Relaxed crystal structures

Bi4Si3O12 (I-43m), relaxed in r2SCAN:
{"group": "I-43m", "cell": {"a": 7.976}, "sites": [["Bi", "8c", 0.2058, 0.2058, 0.2058], ["Si", "6b", 0, 0.5, 0.5], ["O", "24g", 0.109, 0.109, 0.6347]]}

Bi2Si2O7 (C2), relaxed in r2SCAN:
{"group": "I2", "cell": {"a": 8.074, "b": 5.276, "c": 8.134, "beta": 94.9}, "sites": [["Bi", "4c", -0.0119, 0.565, 0.2648], ["Si", "4c", 0.1695, -0.0167, -0.0102], ["O", "2a", 0, 0.1621, 0], ["O", "4c", 0.3395, 0.1485, 0.0161], ["O", "4c", 0.1677, 0.7577, 0.1234], ["O", "4c", 0.1651, 0.8825, 0.7998]]}

Bi2Si2O7 (P-1), relaxed in r2SCAN:
{"group": "P-1", "cell": {"a": 6.358, "b": 5.51, "c": 4.577, "alpha": 91.75, "beta": 102.68, "gamma": 106.93}, "sites": [["Bi", "2i", 0.7059, 0.3174, 0.0529], ["Si", "2i", 0.2233, 0.1918, 0.4155], ["O", "1b", 0, 0, 0.5], ["O", "2i", 0.398, 0.3396, 0.7296], ["O", "2i", 0.1312, 0.4046, 0.2271], ["O", "2i", 0.3402, 0.0379, 0.2309]]}

Bi2SiO5 (C2/m), relaxed in r2SCAN:
{"group": "C2/m", "cell": {"a": 12.984, "b": 5.309, "c": 6.787, "beta": 112.77}, "sites": [["Bi", "4i", 0.1605, 0, 0.1138], ["Bi", "4i", 0.5157, 0, 0.2701], ["Si", "4i", 0.1708, 0, 0.6595], ["O", "4i", 0.1018, 0, 0.403], ["O", "4i", 0.3058, 0, 0.728], ["O", "8j", 0.1443, 0.2428, 0.7831], ["O", "4g", 0, 0.2512, 0]]}

Bi2Ge2O7 (P-1), relaxed in r2SCAN:
{"group": "P-1", "cell": {"a": 4.789, "b": 5.641, "c": 6.401, "alpha": 106.13, "beta": 101.84, "gamma": 92.47}, "sites": [["Bi", "2i", 0.4536, 0.6838, 0.2946], ["Ge", "2i", 0.0857, 0.7958, 0.7654], ["O", "1a", 0, 0, 0], ["O", "2i", 0.2403, 0.3622, 0.409], ["O", "2i", 0.2755, 0.5794, 0.8732], ["O", "2i", 0.2778, 0.9514, 0.6327]]}

BiAsO4 (P21/m), relaxed in r2SCAN:
{"group": "P2_1/m", "cell": {"a": 5.126, "b": 7.248, "c": 4.836, "beta": 97.12}, "sites": [["Bi", "2e", 0.135, 0.25, 0.1534], ["As", "2e", 0.6151, 0.25, 0.6899], ["O", "2e", 0.2991, 0.25, 0.7629], ["O", "2e", 0.5791, 0.25, 0.3395], ["O", "4f", 0.7983, 0.0719, 0.8308]]}

BiAsO3 (P21/m), relaxed in r2SCAN:
{"group": "P2_1/m", "cell": {"a": 4.585, "b": 5.394, "c": 6.571, "beta": 116.62}, "sites": [["Bi", "2e", 0.2879, 0.25, 0.707], ["As", "2e", 0.0361, 0.25, 0.137], ["O", "2e", 0.3992, 0.25, 0.109], ["O", "4f", 0.1169, 0.0101, 0.3437]]}
